Relaxed point defects in Mg2C3 (Pnnm)

Each is one defect in a periodic cell, named by the atoms that it adds and removes. Nearby atoms may have rearranged, and its site needn't be the most stable one. Unless it was free, the lattice is the bulk crystal's, which may come from another functional.

C in place of one Mg atom (C49Mg31, charge -1, atomic moments summing to 0.5 μB), loosely relaxed in r2SCAN:
80
Lattice="-10.5273 0 0 -5.2636 -6.4013 7.4358 -5.2636 6.4013 7.4358" pbc="T T T"
C -4.105 -0.774 3.63
Mg -12.546 -1.405 3.724
Mg -7.313 -1.444 3.694
C -9.455 -0.853 3.74
C -5.21 -0.066 3.719
C -10.506 -0.047 3.693
C -11.555 0.762 3.654
Mg -3.162 1.302 3.683
C -6.323 0.649 3.794
Mg -8.408 1.091 3.962
C -14.288 -3.849 5.336
C -13.186 -3.184 5.48
Mg -4.699 -1.865 5.504
Mg -11.113 1.874 5.542
C -14.216 2.435 5.527
C -7.893 3.157 5.522
C -6.795 3.888 5.489
Mg -4.69 4.503 5.53
Mg -5.753 -4.566 5.621
C -8.989 -3.986 5.592
C -7.896 -3.24 5.579
C -12.054 -2.463 5.593
C -6.805 -2.481 5.568
Mg -9.985 -1.939 5.586
Mg -5.789 1.842 5.571
C -8.999 2.43 5.571
C -13.139 3.211 5.56
C -12.067 3.982 5.595
Mg -9.945 4.528 5.57
Mg -11.191 -4.554 5.689
Mg -12.623 -1.315 7.335
C -14.685 -0.621 7.292
C -6.33 -5.642 7.428
Mg -8.451 -5.139 7.418
Mg -7.365 -1.336 7.371
C -9.449 -0.761 7.409
C -10.532 -0.003 7.412
C -5.28 0.07 7.365
C -11.611 0.761 7.416
C -6.403 0.765 7.448
Mg -8.494 1.34 7.431
Mg -13.694 1.402 7.415
Mg -7.186 5.013 7.411
Mg -12.689 5.3 7.431
C -14.837 5.461 7.427
C -9.271 5.526 7.384
C -10.351 6.291 7.432
C -5.267 6.356 7.432
C -11.411 -5.733 7.482
C -14.461 -3.476 8.626
C -13.125 -3.186 9.145
Mg -15.405 -1.595 9.145
Mg -16.369 -4.504 9.196
C -12.073 3.952 9.24
Mg -9.931 4.512 9.211
Mg -11.133 -4.648 9.311
C -8.996 -3.985 9.287
C -7.93 -3.201 9.285
C -12.034 -2.438 9.256
C -6.872 -2.401 9.283
Mg -9.914 -1.879 9.268
Mg -16.355 1.856 9.308
Mg -11.115 1.859 9.292
C -14.234 2.417 9.311
C -9.012 2.42 9.251
C -7.909 3.147 9.283
C -13.15 3.187 9.277
C -6.806 3.877 9.308
Mg -15.228 4.478 9.297
C -13.954 -4.326 9.554
Mg -12.607 -1.337 11.136
C -14.712 -0.776 11.091
C -9.441 -0.758 11.121
C -15.799 -0.013 11.136
C -10.54 -0.017 11.134
C -11.633 0.726 11.146
Mg -8.469 1.332 11.104
Mg -17.868 -1.339 11.176
C -16.883 0.74 11.17
Mg -13.739 1.328 11.179

C in place of one Mg atom (C49Mg31, charge -3, atomic moments summing to 0.4 μB), relaxed in r2SCAN:
80
Lattice="-10.5273 0 0 -5.2636 -6.4013 7.4358 -5.2636 6.4013 7.4358" pbc="T T T"
C -4.199 -0.697 3.601
C -5.3 0.032 3.611
C -6.405 0.76 3.637
Mg -3.222 1.349 3.609
Mg -12.635 -1.347 3.693
Mg -7.355 -1.311 3.666
C -9.461 -0.732 3.703
C -10.554 0.017 3.672
C -11.64 0.766 3.663
Mg -8.492 1.365 3.727
C -3.799 -3.671 5.251
C -13.214 -3.028 5.416
Mg -4.765 -1.758 5.489
Mg -5.827 1.789 5.517
C -14.238 2.367 5.531
C -7.922 3.098 5.536
C -6.796 3.779 5.451
Mg -4.716 4.426 5.5
Mg -5.745 -4.443 5.597
C -9.033 -3.931 5.65
C -7.952 -3.168 5.599
C -6.875 -2.387 5.553
C -12.071 -2.338 5.555
Mg -10 -1.84 5.569
Mg -11.147 1.857 5.557
C -9.045 2.4 5.611
C -13.177 3.171 5.572
C -12.124 3.966 5.616
Mg -11.288 -4.437 5.709
Mg -9.936 4.515 5.714
C -5.284 -6.385 7.435
C -11.081 -5.954 7.435
C -12.281 -5.363 7.435
C -6.184 -5.43 7.435
Mg -8.398 -5.226 7.436
Mg -12.635 -1.417 7.437
Mg -7.373 -1.338 7.437
C -14.741 -0.752 7.435
C -9.464 -0.725 7.435
C -10.563 0.01 7.435
C -5.299 0 7.435
C -11.657 0.749 7.435
C -6.388 0.755 7.435
Mg -13.746 1.321 7.436
Mg -8.498 1.343 7.436
Mg -6.925 4.858 7.436
C -15.062 5.317 7.435
Mg -12.825 5.331 7.436
C -8.856 5.457 7.435
C -10.135 5.926 7.435
Mg -11.289 -4.439 9.162
C -9.033 -3.931 9.221
Mg -9.934 4.517 9.159
Mg -16.272 -4.445 9.274
C -7.952 -3.169 9.273
C -6.874 -2.388 9.319
C -12.071 -2.338 9.318
Mg -9.999 -1.839 9.304
Mg -11.146 1.857 9.314
C -14.238 2.368 9.34
C -9.044 2.401 9.261
C -7.922 3.099 9.336
C -13.177 3.172 9.3
C -12.123 3.967 9.256
Mg -15.291 -1.756 9.384
Mg -16.354 1.789 9.355
C -6.795 3.78 9.421
Mg -15.243 4.428 9.372
C -13.214 -3.028 9.456
C -14.326 -3.671 9.621
Mg -8.492 1.365 11.144
Mg -17.882 -1.311 11.205
Mg -12.635 -1.347 11.179
C -9.461 -0.733 11.171
C -10.553 0.017 11.202
C -16.932 0.76 11.236
C -11.64 0.766 11.21
C -14.726 -0.697 11.274
C -15.827 0.032 11.263
Mg -13.748 1.349 11.262

One interstitial Mg atom (C108Mg73, charge +2), relaxed in r2SCAN:
181
Lattice="5.2636 6.4013 11.1537 -5.2636 -6.4013 11.1537 5.2636 -12.8025 3.7179" pbc="T T T"
C 1.535 -3.947 1.85
Mg 0.566 -1.883 1.871
Mg 3.139 -7.657 3.715
Mg 2.042 -5.023 3.715
C 1.104 -0.748 3.704
C -0.003 -0.033 3.772
C 3.806 -8.891 5.488
C 2.678 -9.615 5.555
Mg -0.566 -4.541 5.584
C 1.545 -3.948 5.577
C -2.625 -3.206 5.586
C 2.637 -3.197 5.574
C -1.526 -2.468 5.569
C 3.729 -2.446 5.573
Mg 0.581 -1.868 5.574
Mg 4.659 -11.053 5.814
Mg 3.177 -14.182 7.436
Mg 3.188 -7.744 7.419
C 1.092 -7.152 7.422
C 0 -6.402 7.435
C -1.093 -5.651 7.447
C 4.16 -5.654 7.424
Mg 2.05 -5.054 7.438
Mg 3.203 -1.335 7.431
C 1.087 -0.754 7.429
C 4.17 0.748 7.433
Mg 2.062 1.34 7.431
Mg 2.035 -11.507 7.498
C 5.267 -6.369 7.49
C 4.138 -12.125 7.563
Mg -0.581 -10.935 9.294
Mg 4.7 -10.934 9.339
C 1.526 -10.336 9.299
C 6.804 -10.35 9.272
C 2.624 -9.598 9.283
C -1.545 -8.856 9.292
C 3.723 -8.855 9.27
Mg 0.565 -8.263 9.285
Mg 5.828 -8.273 9.335
Mg -0.556 -4.552 9.298
Mg 4.683 -4.528 9.291
C 1.527 -3.944 9.297
C 2.622 -3.196 9.294
C -1.587 -2.459 9.263
C 3.714 -2.448 9.292
Mg 0.566 -1.861 9.282
Mg 5.825 -1.853 9.291
Mg 4.685 1.852 9.293
C 2.632 3.201 9.306
C 3.723 3.955 9.302
C 1.125 -13.481 11.024
Mg 3.228 -14.098 11.088
C 0.002 -12.771 11.097
Mg 8.441 -7.783 11.149
Mg 3.214 -7.747 11.149
C 4.174 -5.645 11.148
Mg 7.299 -5.106 11.089
C 5.269 -12.793 11.166
C -1.105 -12.056 11.165
C 4.184 -12.033 11.185
Mg 2.086 -11.424 11.151
Mg -2.043 -7.781 11.154
C -4.204 -7.162 11.151
C 1.103 -7.163 11.151
C 6.339 -7.172 11.183
C 0.014 -6.419 11.152
C 5.256 -6.41 11.165
C -1.082 -5.67 11.154
Mg -3.14 -5.148 11.154
Mg 2.066 -5.058 11.151
Mg 3.186 -1.349 11.153
C 1.064 -0.76 11.152
C 6.359 -0.76 11.162
C 5.263 -0.014 11.159
C 4.169 0.732 11.152
Mg 2.062 1.325 11.152
Mg 0.604 -14.553 12.772
C 2.586 -15.991 13.032
Mg -0.567 -10.921 12.998
Mg 4.69 -10.942 13.038
C 1.541 -10.36 13.02
C 6.806 -10.355 13.021
C -2.632 -9.603 13.011
C 2.633 -9.606 13.024
C -1.536 -8.857 13.018
C 3.722 -8.853 13.022
Mg 0.581 -8.264 13.024
Mg 5.839 -8.265 13.04
Mg -0.554 -4.554 13.01
Mg 4.699 -4.541 13.003
C 1.533 -3.943 13.011
C 6.849 -3.943 12.981
C 2.631 -3.201 13.011
C 7.942 -3.215 13.032
C -1.586 -2.46 13.041
C 3.729 -2.46 13.012
Mg 0.564 -1.861 13.02
Mg 5.816 -1.849 13.012
Mg 4.681 1.861 12.999
C 3.722 3.957 13.002
C 1.457 -16.715 13.1
C 0.038 -19.137 14.87
Mg 0.001 -16.003 14.87
Mg 3.164 -14.16 14.87
C 0.968 -13.758 14.869
C -0.039 -12.871 14.87
C 5.225 -12.827 14.87
C 4.119 -12.093 14.87
C -1.06 -12.043 14.871
Mg 2.022 -11.477 14.871
Mg -2.046 -7.735 14.872
Mg 3.201 -7.728 14.871
Mg 8.505 -7.728 14.869
C 1.094 -7.135 14.871
C 6.408 -7.112 14.871
C 0 -6.389 14.863
C 5.301 -6.378 14.87
C -1.096 -5.643 14.86
C 4.199 -5.643 14.871
C 9.559 -5.448 14.871
Mg -3.188 -5.055 14.856
Mg 2.076 -5.054 14.87
Mg 7.363 -5.045 14.871
Mg 3.197 -1.344 14.872
C 1.089 -0.758 14.875
C 6.345 -0.733 14.869
C 0.007 0.007 14.857
C 5.249 0.017 14.87
C 4.16 0.761 14.872
Mg 2.049 1.344 14.873
C 1.456 -16.712 16.642
C 2.585 -15.99 16.708
Mg -0.569 -10.914 16.743
Mg 4.688 -10.94 16.7
C 1.54 -10.358 16.721
C 6.804 -10.353 16.719
C 2.632 -9.604 16.717
C 7.893 -9.599 16.716
C 3.721 -8.85 16.72
Mg 0.579 -8.255 16.729
Mg 5.836 -8.263 16.702
Mg -0.561 -4.551 16.732
Mg 4.697 -4.541 16.741
C 1.549 -3.955 16.731
C -2.623 -3.207 16.719
C 2.641 -3.207 16.729
C -1.524 -2.47 16.733
C 3.736 -2.458 16.726
Mg 0.581 -1.876 16.732
Mg 5.819 -1.851 16.724
C 6.85 -3.943 16.76
Mg 0.603 -14.551 16.966
C -0.004 -0.034 18.533
C 4.188 -12.033 18.557
Mg 2.086 -11.423 18.591
Mg 3.2 -7.744 18.592
C 1.093 -7.151 18.589
C 6.343 -7.173 18.555
C 0 -6.402 18.588
C 5.258 -6.412 18.574
C 4.176 -5.649 18.594
Mg 2.061 -5.069 18.592
Mg 3.212 -1.349 18.585
C 1.103 -0.749 18.599
Mg 2.074 1.342 18.604
Mg 3.228 -14.099 18.652
C 1.125 -13.48 18.715
Mg 4.699 -10.933 20.406
C 1.524 -10.335 20.443
Mg 5.827 -8.272 20.402
C 1.534 -3.956 20.449
C 2.626 -3.206 20.448
Mg 0.567 -1.891 20.433
C 6.804 -10.351 20.471
C 2.623 -9.598 20.457
C 3.723 -8.856 20.468
C 4.138 -12.126 22.18
Mg 3.188 -7.749 22.32
Mg 2.045 -5.069 22.304
Mg 4.661 -11.056 23.929
C 3.807 -8.895 24.252

One Mg vacancy (C108Mg71, charge -2), relaxed in r2SCAN:
179
Lattice="5.2636 6.4013 11.1537 -5.2636 -6.4013 11.1537 5.2636 -12.8025 3.7179" pbc="T T T"
C 1.555 -3.953 1.876
Mg 0.566 -1.877 1.869
Mg 3.209 -7.735 3.718
Mg 2.066 -5.06 3.722
C 1.097 -0.757 3.732
C 0.005 -0.006 3.717
Mg 4.78 -10.95 5.525
C 2.631 -9.595 5.575
C 3.71 -8.831 5.581
Mg -0.573 -4.531 5.581
C 1.542 -3.951 5.586
C 2.634 -3.2 5.578
C 3.726 -2.45 5.57
C -1.542 -2.445 5.58
Mg 0.57 -1.861 5.585
C 2.642 3.19 5.602
Mg 3.208 -14.137 7.437
C 4.178 -12.059 7.42
Mg 2.08 -11.458 7.411
Mg 3.197 -7.731 7.444
C 1.082 -7.153 7.446
C -0.006 -6.394 7.44
C -1.091 -5.636 7.435
C 4.16 -5.636 7.445
Mg 3.208 -1.347 7.442
C 1.102 -0.755 7.441
C 0.012 -0.002 7.431
C 4.189 0.747 7.436
C 5.261 -6.376 7.455
Mg 2.042 -5.062 7.459
Mg 2.072 1.32 7.461
Mg 4.714 -10.952 9.281
Mg -0.571 -10.91 9.291
C 6.822 -10.371 9.349
C 1.556 -10.349 9.274
C 2.656 -9.612 9.273
C 3.758 -8.876 9.275
C -1.55 -8.815 9.32
Mg 0.578 -8.252 9.329
Mg 5.863 -8.279 9.29
Mg 4.696 -4.525 9.3
C 1.552 -3.951 9.306
C 2.638 -3.2 9.3
C -1.518 -2.436 9.29
C 3.735 -2.445 9.296
Mg 0.549 -1.881 9.302
Mg 5.839 -1.862 9.297
Mg 4.71 1.864 9.295
C 2.631 3.175 9.289
C 3.716 3.933 9.271
Mg -0.66 -4.519 9.373
C 1.097 -13.511 11.124
C 0.003 -12.768 11.136
C 4.187 -12.05 11.143
C -1.094 -12.023 11.149
Mg 2.08 -11.452 11.143
Mg 8.476 -7.735 11.149
Mg 3.203 -14.156 11.181
Mg 3.29 -7.774 11.155
Mg -2.157 -7.476 11.153
C -4.295 -7.289 11.153
C 1.249 -7.253 11.155
C 6.364 -7.172 11.161
C 0.168 -6.482 11.155
C 5.285 -6.398 11.158
C -0.881 -5.698 11.155
C 4.207 -5.631 11.157
Mg 2.05 -5.103 11.158
Mg 7.336 -5.065 11.178
Mg 3.208 -1.348 11.156
C 1.106 -0.756 11.158
C 6.363 -0.745 11.152
C 0.007 -0.018 11.161
C 5.273 0.006 11.155
C 4.182 0.757 11.158
Mg 2.065 1.32 11.159
C 5.254 6.38 11.153
C 1.5 -16.622 12.793
C 2.609 -15.955 12.913
Mg -0.653 -4.522 12.939
Mg 0.567 -14.64 12.982
Mg 4.703 -10.97 13.025
Mg -0.576 -10.915 13.013
C 1.554 -10.363 13.023
C 6.807 -10.383 13.029
C -2.624 -9.585 13.007
C 2.653 -9.623 13.029
C 3.754 -8.886 13.031
C -1.549 -8.818 12.982
Mg 0.58 -8.26 12.975
Mg 5.863 -8.288 13.026
Mg 4.701 -4.528 13.023
C 1.554 -3.957 13.01
C 6.809 -3.946 13.019
C 2.64 -3.202 13.014
C 7.9 -3.19 13.011
C -1.518 -2.441 13.018
C 3.733 -2.444 13.015
Mg 0.55 -1.886 13.01
Mg 5.844 -1.868 13.014
Mg 4.708 1.866 13.016
C 2.621 3.184 13.018
C 3.711 3.934 13.033
Mg 2.061 1.33 14.849
Mg 3.197 -14.233 14.873
C 1.08 -13.56 14.876
C -0.002 -12.799 14.875
C 4.174 -12.078 14.881
C -1.089 -12.038 14.874
Mg 2.073 -11.499 14.873
Mg -2.056 -7.734 14.856
Mg 3.207 -7.743 14.862
Mg 8.539 -7.724 14.87
C 1.091 -7.165 14.862
C 6.368 -7.164 14.873
C 0.002 -6.406 14.867
C 5.277 -6.413 14.871
C 4.18 -5.663 14.87
C -1.083 -5.649 14.87
C 9.439 -5.633 14.871
Mg -3.193 -5.057 14.901
Mg 2.056 -5.075 14.852
Mg 7.361 -5.069 14.869
Mg 3.207 -1.341 14.866
C 1.097 -0.751 14.866
C 6.356 -0.75 14.878
C 0.007 0.002 14.877
C 5.267 0.002 14.875
C 4.176 0.755 14.872
Mg 4.691 -10.955 16.727
Mg -0.571 -10.941 16.737
C 1.547 -10.363 16.733
C 6.792 -10.367 16.717
C 2.636 -9.608 16.732
C 3.725 -8.853 16.73
Mg 0.576 -8.271 16.72
Mg 5.845 -8.276 16.72
Mg -0.567 -4.536 16.721
Mg 4.702 -4.536 16.715
C 1.547 -3.958 16.719
C 6.802 -3.947 16.721
C 2.636 -3.202 16.729
C -1.537 -2.449 16.727
C 3.723 -2.445 16.738
Mg 0.574 -1.864 16.721
Mg 5.841 -1.866 16.74
C 2.609 -15.96 16.831
Mg 0.563 -14.645 16.764
C 1.5 -16.625 16.95
Mg 3.205 -14.161 18.562
C 1.096 -13.513 18.616
C 4.183 -12.046 18.602
Mg 2.077 -11.462 18.603
Mg 3.217 -7.735 18.588
C 1.105 -7.161 18.581
C 6.357 -7.154 18.577
C 0.014 -6.408 18.586
C 5.271 -6.396 18.581
C 4.183 -5.64 18.586
Mg 2.07 -5.06 18.584
Mg 3.204 -1.324 18.603
C 1.092 -0.752 18.571
C 0.001 0.002 18.583
Mg 2.063 1.353 18.555
C 6.806 -10.351 20.393
C 7.895 -9.6 20.422
Mg 5.848 -8.26 20.445
C 1.558 -3.956 20.429
Mg 0.569 -1.877 20.436
Mg 4.701 -10.935 20.455
C 1.555 -10.347 20.461
C 2.644 -9.592 20.456
C 3.734 -8.838 20.452
C 2.64 -3.183 20.45
C 4.177 -12.047 22.314
Mg 3.21 -7.714 22.308
Mg 2.068 -5.03 22.307
Mg 4.779 -10.946 24.217
C 3.715 -8.826 24.161
